Relaxed structures from a DFT study of aniline adsorbed on Ru(0001), with a quarter layer of O in hcp hollows (2×2)

They can include metastable forms and reference structures, such as a clean host or a free molecule. Learned potentials proposed many of the starting structures, and made any amorphous part.

A slab (C6H7NO4Ru64), relaxed in r2SCAN+rVV10 with the first 32 atoms held:
82
Lattice="10.788 0 0 -5.394 9.3427 0 0 0 28" pbc="T T F"
Ru 0 1.557 5
Ru 2.697 1.557 5
Ru 5.394 1.557 5
Ru 8.091 1.557 5
Ru -1.349 3.893 5
Ru 1.349 3.893 5
Ru 4.045 3.893 5
Ru 6.743 3.893 5
Ru -2.697 6.229 5
Ru 0 6.229 5
Ru 2.697 6.229 5
Ru 5.394 6.229 5
Ru -4.045 8.564 5
Ru -1.349 8.564 5
Ru 1.349 8.564 5
Ru 4.045 8.564 5
Ru 1.349 0.779 7.126
Ru 4.045 0.779 7.126
Ru 6.743 0.779 7.126
Ru 9.44 0.779 7.126
Ru 0 3.114 7.126
Ru 2.697 3.114 7.126
Ru 5.394 3.114 7.126
Ru 8.091 3.114 7.126
Ru -1.349 5.45 7.126
Ru 1.349 5.45 7.126
Ru 4.045 5.45 7.126
Ru 6.743 5.45 7.126
Ru -2.697 7.786 7.126
Ru 0 7.786 7.126
Ru 2.697 7.786 7.126
Ru 5.394 7.786 7.126
Ru 0.007 1.552 9.213
Ru 5.402 1.553 9.218
Ru -2.692 6.226 9.212
Ru 2.705 6.225 9.213
Ru 2.705 1.534 9.275
Ru 8.1 1.526 9.271
Ru -1.325 3.905 9.268
Ru 1.328 3.905 9.266
Ru 4.069 3.898 9.275
Ru 6.716 3.906 9.27
Ru 0 6.202 9.268
Ru 5.399 6.2 9.27
Ru -4.019 8.574 9.27
Ru -1.374 8.58 9.27
Ru 1.38 8.572 9.271
Ru 4.022 8.578 9.268
Ru 2.681 3.123 11.324
Ru 8.089 3.113 11.266
Ru -0.019 3.203 11.342
Ru 1.263 5.423 11.341
Ru 0.001 7.788 11.265
Ru 5.393 7.786 11.265
Ru 1.426 0.721 11.351
Ru 3.973 0.721 11.36
Ru 6.846 0.719 11.357
Ru 9.375 0.737 11.37
Ru 5.407 3.205 11.361
Ru -1.267 5.403 11.362
Ru 4.133 5.411 11.352
Ru 6.666 5.411 11.361
Ru -2.702 7.871 11.361
Ru 2.7 7.863 11.37
O 5.428 1.535 12.454
O 0.029 1.573 12.519
O -2.69 6.223 12.501
O 2.697 6.197 12.519
N 2.449 3.249 13.542
H 1.542 2.817 13.713
H 2.368 4.249 13.719
H 2.472 0.751 14.438
C 3.462 2.657 14.362
H 4.644 4.449 14.436
C 3.351 1.32 14.726
C 4.575 3.405 14.726
C 4.381 0.723 15.441
C 5.599 2.798 15.441
H 6.472 3.377 15.715
H -1.092 9.02 15.715
C 5.509 1.455 15.79
H 6.315 0.982 16.336

A slab (C6H7NO4Ru64), relaxed in r2SCAN+rVV10 with the first 32 atoms held:
82
Lattice="10.788 0 0 -5.394 9.3427 0 0 0 28" pbc="T T F"
Ru 0 1.557 5
Ru 2.697 1.557 5
Ru 5.394 1.557 5
Ru 8.091 1.557 5
Ru -1.349 3.893 5
Ru 1.349 3.893 5
Ru 4.045 3.893 5
Ru 6.743 3.893 5
Ru -2.697 6.229 5
Ru 0 6.229 5
Ru 2.697 6.229 5
Ru 5.394 6.229 5
Ru -4.045 8.564 5
Ru -1.349 8.564 5
Ru 1.349 8.564 5
Ru 4.045 8.564 5
Ru 1.349 0.779 7.126
Ru 4.045 0.779 7.126
Ru 6.743 0.779 7.126
Ru 9.44 0.779 7.126
Ru 0 3.114 7.126
Ru 2.697 3.114 7.126
Ru 5.394 3.114 7.126
Ru 8.091 3.114 7.126
Ru -1.349 5.45 7.126
Ru 1.349 5.45 7.126
Ru 4.045 5.45 7.126
Ru 6.743 5.45 7.126
Ru -2.697 7.786 7.126
Ru 0 7.786 7.126
Ru 2.697 7.786 7.126
Ru 5.394 7.786 7.126
Ru 0.008 1.554 9.213
Ru 5.399 1.554 9.213
Ru -2.691 6.225 9.218
Ru 2.704 6.223 9.212
Ru 2.702 1.528 9.271
Ru 8.096 1.534 9.269
Ru -1.328 3.904 9.275
Ru 1.325 3.907 9.268
Ru 4.072 3.904 9.27
Ru 6.725 3.906 9.272
Ru 0.004 6.198 9.274
Ru 5.4 6.198 9.273
Ru -4.019 8.579 9.271
Ru -1.372 8.582 9.268
Ru 1.376 8.569 9.269
Ru 4.021 8.574 9.266
Ru 6.818 0.712 11.343
Ru 9.372 0.717 11.342
Ru 2.697 3.113 11.266
Ru 8.09 3.098 11.326
Ru 5.384 3.199 11.349
Ru -0.002 7.786 11.266
Ru 5.395 7.787 11.266
Ru 1.425 0.739 11.371
Ru 3.976 0.743 11.37
Ru 0.011 3.2 11.351
Ru -1.255 5.412 11.362
Ru 1.276 5.404 11.362
Ru 4.126 5.399 11.361
Ru 6.658 5.416 11.362
Ru -2.697 7.895 11.356
Ru 2.697 7.87 11.362
O -0.023 1.562 12.518
O 5.428 1.561 12.518
O 2.704 6.225 12.501
O -2.689 6.258 12.456
N 8.084 2.84 13.548
H 7.282 2.234 13.712
H 8.933 2.307 13.732
H 5.869 4.047 14.374
C 8.018 4.011 14.369
H -0.635 4.201 14.517
C 6.777 4.55 14.692
C -1.596 4.634 14.777
C 6.716 5.738 15.408
C -1.669 5.821 15.494
H 5.749 6.164 15.649
H -0.755 6.313 15.802
C -2.904 6.381 15.801
H -2.956 7.314 16.348

A slab (C6H7NO4Ru64), relaxed in r2SCAN+rVV10 with the first 32 atoms held:
82
Lattice="10.788 0 0 -5.394 9.3427 0 0 0 28" pbc="T T F"
Ru 0 1.557 5
Ru 2.697 1.557 5
Ru 5.394 1.557 5
Ru 8.091 1.557 5
Ru -1.349 3.893 5
Ru 1.349 3.893 5
Ru 4.045 3.893 5
Ru 6.743 3.893 5
Ru -2.697 6.229 5
Ru 0 6.229 5
Ru 2.697 6.229 5
Ru 5.394 6.229 5
Ru -4.045 8.564 5
Ru -1.349 8.564 5
Ru 1.349 8.564 5
Ru 4.045 8.564 5
Ru 1.349 0.779 7.126
Ru 4.045 0.779 7.126
Ru 6.743 0.779 7.126
Ru 9.44 0.779 7.126
Ru 0 3.114 7.126
Ru 2.697 3.114 7.126
Ru 5.394 3.114 7.126
Ru 8.091 3.114 7.126
Ru -1.349 5.45 7.126
Ru 1.349 5.45 7.126
Ru 4.045 5.45 7.126
Ru 6.743 5.45 7.126
Ru -2.697 7.786 7.126
Ru 0 7.786 7.126
Ru 2.697 7.786 7.126
Ru 5.394 7.786 7.126
Ru 0.007 1.552 9.213
Ru 5.402 1.552 9.218
Ru -2.691 6.226 9.212
Ru 2.705 6.225 9.213
Ru 2.705 1.534 9.275
Ru 8.1 1.526 9.271
Ru -1.325 3.905 9.269
Ru 1.329 3.904 9.266
Ru 4.069 3.898 9.275
Ru 6.716 3.907 9.27
Ru 0.001 6.202 9.269
Ru 5.399 6.2 9.27
Ru -4.019 8.574 9.27
Ru -1.373 8.58 9.27
Ru 1.38 8.572 9.271
Ru 4.022 8.578 9.268
Ru 2.683 3.123 11.325
Ru 8.09 3.113 11.266
Ru -0.018 3.202 11.342
Ru 1.264 5.422 11.343
Ru 0.001 7.788 11.266
Ru 5.393 7.786 11.265
Ru 1.426 0.721 11.352
Ru 3.974 0.721 11.361
Ru 6.847 0.719 11.357
Ru 9.375 0.737 11.37
Ru 5.408 3.205 11.36
Ru -1.267 5.403 11.362
Ru 4.134 5.411 11.352
Ru 6.667 5.411 11.361
Ru -2.701 7.871 11.361
Ru 2.701 7.862 11.37
O 5.43 1.537 12.454
O 0.029 1.573 12.519
O -2.689 6.224 12.502
O 2.698 6.196 12.519
N 2.463 3.248 13.548
H 1.546 2.838 13.718
H 2.406 4.249 13.727
H 2.452 0.734 14.405
C 3.463 2.631 14.365
H 4.665 4.408 14.48
C 3.336 1.288 14.707
C 4.582 3.36 14.751
C 4.354 0.667 15.418
C 5.594 2.729 15.463
H -1.133 8.961 15.674
C 5.488 1.381 15.787
H 6.472 3.293 15.753
H 6.286 0.888 16.329

A slab (C6H7NO4Ru64), relaxed in r2SCAN+rVV10 with the first 32 atoms held:
82
Lattice="10.788 0 0 -5.394 9.3427 0 0 0 28" pbc="T T F"
Ru 0 1.557 5
Ru 2.697 1.557 5
Ru 5.394 1.557 5
Ru 8.091 1.557 5
Ru -1.349 3.893 5
Ru 1.349 3.893 5
Ru 4.045 3.893 5
Ru 6.743 3.893 5
Ru -2.697 6.229 5
Ru 0 6.229 5
Ru 2.697 6.229 5
Ru 5.394 6.229 5
Ru -4.045 8.564 5
Ru -1.349 8.564 5
Ru 1.349 8.564 5
Ru 4.045 8.564 5
Ru 1.349 0.779 7.126
Ru 4.045 0.779 7.126
Ru 6.743 0.779 7.126
Ru 9.44 0.779 7.126
Ru 0 3.114 7.126
Ru 2.697 3.114 7.126
Ru 5.394 3.114 7.126
Ru 8.091 3.114 7.126
Ru -1.349 5.45 7.126
Ru 1.349 5.45 7.126
Ru 4.045 5.45 7.126
Ru 6.743 5.45 7.126
Ru -2.697 7.786 7.126
Ru 0 7.786 7.126
Ru 2.697 7.786 7.126
Ru 5.394 7.786 7.126
Ru 0.011 1.554 9.217
Ru 5.399 1.554 9.214
Ru -2.69 6.226 9.212
Ru 2.702 6.223 9.216
Ru 2.7 1.539 9.288
Ru 8.094 1.53 9.261
Ru -1.321 3.904 9.271
Ru 1.333 3.905 9.281
Ru 4.064 3.896 9.289
Ru 6.715 3.909 9.268
Ru 0.004 6.2 9.266
Ru 5.402 6.199 9.269
Ru -4.016 8.578 9.275
Ru -1.374 8.58 9.264
Ru 1.376 8.574 9.262
Ru 4.023 8.577 9.258
Ru 9.351 0.729 11.341
Ru 8.089 3.115 11.262
Ru 0.001 7.787 11.258
Ru 5.392 7.785 11.263
Ru 1.434 0.716 11.371
Ru 3.987 0.723 11.351
Ru 6.832 0.727 11.352
Ru 2.684 3.122 11.353
Ru -0.017 3.21 11.357
Ru 5.406 3.204 11.359
Ru -1.269 5.404 11.357
Ru 1.267 5.425 11.354
Ru 4.146 5.412 11.352
Ru 6.672 5.408 11.365
Ru -2.691 7.87 11.361
Ru 2.699 7.878 11.351
O -0.025 1.542 12.447
O 5.432 1.557 12.492
O -2.687 6.223 12.508
O 2.738 6.245 12.505
H 3.36 4.096 13.819
H 3.874 1.694 13.963
C 2.565 3.389 14.039
H 1.692 5.847 14.063
C 2.872 2.029 14.199
C 1.321 3.882 14.524
N 1.064 5.214 14.541
C 1.947 1.141 14.733
H 0.124 5.531 14.71
H 2.195 0.092 14.841
C 0.395 2.97 15.052
C 0.71 1.627 15.153
H -0.564 3.335 15.402
H -0.024 0.945 15.566

A slab (C6H7NO4Ru64), relaxed in rev-vdW-DF2 with the first 32 atoms held:
82
Lattice="10.8452 0 0 -5.4226 9.3922 0 0 0 28.1484" pbc="T T F"
Ru 0 1.565 5.027
Ru 2.711 1.565 5.027
Ru 5.423 1.565 5.027
Ru 8.134 1.565 5.027
Ru -1.356 3.914 5.027
Ru 1.356 3.914 5.027
Ru 4.066 3.914 5.027
Ru 6.779 3.914 5.027
Ru -2.711 6.262 5.027
Ru 0 6.262 5.027
Ru 2.711 6.262 5.027
Ru 5.423 6.262 5.027
Ru -4.066 8.609 5.027
Ru -1.356 8.609 5.027
Ru 1.356 8.609 5.027
Ru 4.066 8.609 5.027
Ru 1.356 0.783 7.164
Ru 4.066 0.783 7.164
Ru 6.779 0.783 7.164
Ru 9.49 0.783 7.164
Ru 0 3.131 7.164
Ru 2.711 3.131 7.164
Ru 5.423 3.131 7.164
Ru 8.134 3.131 7.164
Ru -1.356 5.479 7.164
Ru 1.356 5.479 7.164
Ru 4.066 5.479 7.164
Ru 6.779 5.479 7.164
Ru -2.711 7.827 7.164
Ru 0 7.827 7.164
Ru 2.711 7.827 7.164
Ru 5.423 7.827 7.164
Ru 2.718 1.545 9.322
Ru 8.142 1.537 9.318
Ru 0.006 1.561 9.264
Ru 5.43 1.561 9.268
Ru -1.334 3.926 9.316
Ru 1.338 3.924 9.314
Ru 4.088 3.918 9.322
Ru 6.754 3.926 9.316
Ru 0 6.237 9.315
Ru 5.427 6.236 9.316
Ru -2.706 6.259 9.263
Ru 2.719 6.259 9.264
Ru -4.042 8.619 9.317
Ru -1.379 8.625 9.316
Ru 1.385 8.617 9.318
Ru 4.045 8.622 9.316
Ru 8.133 3.129 11.328
Ru 0.001 7.829 11.327
Ru 5.422 7.828 11.328
Ru 1.432 0.726 11.412
Ru 3.998 0.727 11.418
Ru 6.88 0.725 11.418
Ru 9.427 0.744 11.43
Ru 2.699 3.138 11.39
Ru -0.019 3.216 11.402
Ru 5.436 3.22 11.419
Ru -1.276 5.433 11.421
Ru 4.154 5.442 11.41
Ru 6.704 5.442 11.419
Ru 1.272 5.454 11.401
Ru -2.715 7.91 11.421
Ru 2.714 7.902 11.43
O 5.455 1.547 12.524
O 0.03 1.581 12.586
O 2.712 6.229 12.586
O -2.704 6.257 12.568
N 2.482 3.265 13.621
H 1.585 2.794 13.8
H 2.355 4.272 13.784
C 3.526 2.734 14.455
H 4.637 4.588 14.475
H 2.619 0.777 14.59
C 4.612 3.543 14.796
C 3.474 1.401 14.864
C 5.664 3.002 15.533
C 4.532 0.87 15.602
H 6.518 3.632 15.788
C 5.632 1.665 15.928
H -0.925 9.217 15.911
H 6.463 1.241 16.493

A slab (C6H7NO4Ru64), relaxed in vdW-DF2 with the first 32 atoms held:
82
Lattice="11.1785 0 0 -5.5893 9.6809 0 0 0 29.0136" pbc="T T F"
Ru 0 1.613 5.181
Ru 2.795 1.613 5.181
Ru 5.589 1.613 5.181
Ru 8.384 1.613 5.181
Ru -1.398 4.034 5.181
Ru 1.398 4.034 5.181
Ru 4.191 4.034 5.181
Ru 6.987 4.034 5.181
Ru -2.795 6.455 5.181
Ru 0 6.455 5.181
Ru 2.795 6.455 5.181
Ru 5.589 6.455 5.181
Ru -4.191 8.874 5.181
Ru -1.398 8.874 5.181
Ru 1.398 8.874 5.181
Ru 4.191 8.874 5.181
Ru 1.398 0.807 7.384
Ru 4.191 0.807 7.384
Ru 6.987 0.807 7.384
Ru 9.782 0.807 7.384
Ru 0 3.227 7.384
Ru 2.795 3.227 7.384
Ru 5.589 3.227 7.384
Ru 8.384 3.227 7.384
Ru -1.398 5.647 7.384
Ru 1.398 5.647 7.384
Ru 4.191 5.647 7.384
Ru 6.987 5.647 7.384
Ru -2.795 8.068 7.384
Ru 0 8.068 7.384
Ru 2.795 8.068 7.384
Ru 5.589 8.068 7.384
Ru 0.006 1.609 9.541
Ru 5.596 1.61 9.543
Ru -2.79 6.452 9.539
Ru 2.801 6.452 9.541
Ru 2.801 1.591 9.615
Ru 8.392 1.578 9.609
Ru -1.37 4.049 9.604
Ru 1.377 4.045 9.606
Ru 4.215 4.04 9.615
Ru 6.957 4.05 9.603
Ru 0.001 6.423 9.604
Ru 5.594 6.422 9.606
Ru -4.162 8.887 9.607
Ru -1.426 8.892 9.604
Ru 1.432 8.885 9.609
Ru 4.164 8.89 9.605
Ru 2.784 3.234 11.741
Ru 8.383 3.225 11.667
Ru 0.001 8.07 11.667
Ru 5.588 8.069 11.668
Ru 1.488 0.74 11.766
Ru 4.11 0.741 11.769
Ru 7.1 0.742 11.776
Ru 9.703 0.758 11.787
Ru -0.021 3.33 11.756
Ru 5.605 3.332 11.769
Ru -1.305 5.594 11.776
Ru 1.298 5.614 11.756
Ru 4.296 5.603 11.766
Ru 6.9 5.602 11.775
Ru -2.799 8.165 11.775
Ru 2.798 8.16 11.787
O 0.031 1.63 12.926
O 5.615 1.599 12.872
O -2.787 6.45 12.912
O 2.796 6.419 12.926
N 2.572 3.363 14.092
H 1.653 2.95 14.256
H 2.501 4.368 14.257
H 2.579 0.849 15.025
C 3.574 2.762 14.954
H 4.781 4.549 15.053
C 3.449 1.419 15.33
C 4.692 3.509 15.346
C 4.459 0.818 16.086
C 5.697 2.899 16.103
H 6.565 3.476 16.398
H -1.224 9.458 16.368
C 5.588 1.552 16.467
H 6.372 1.079 17.044
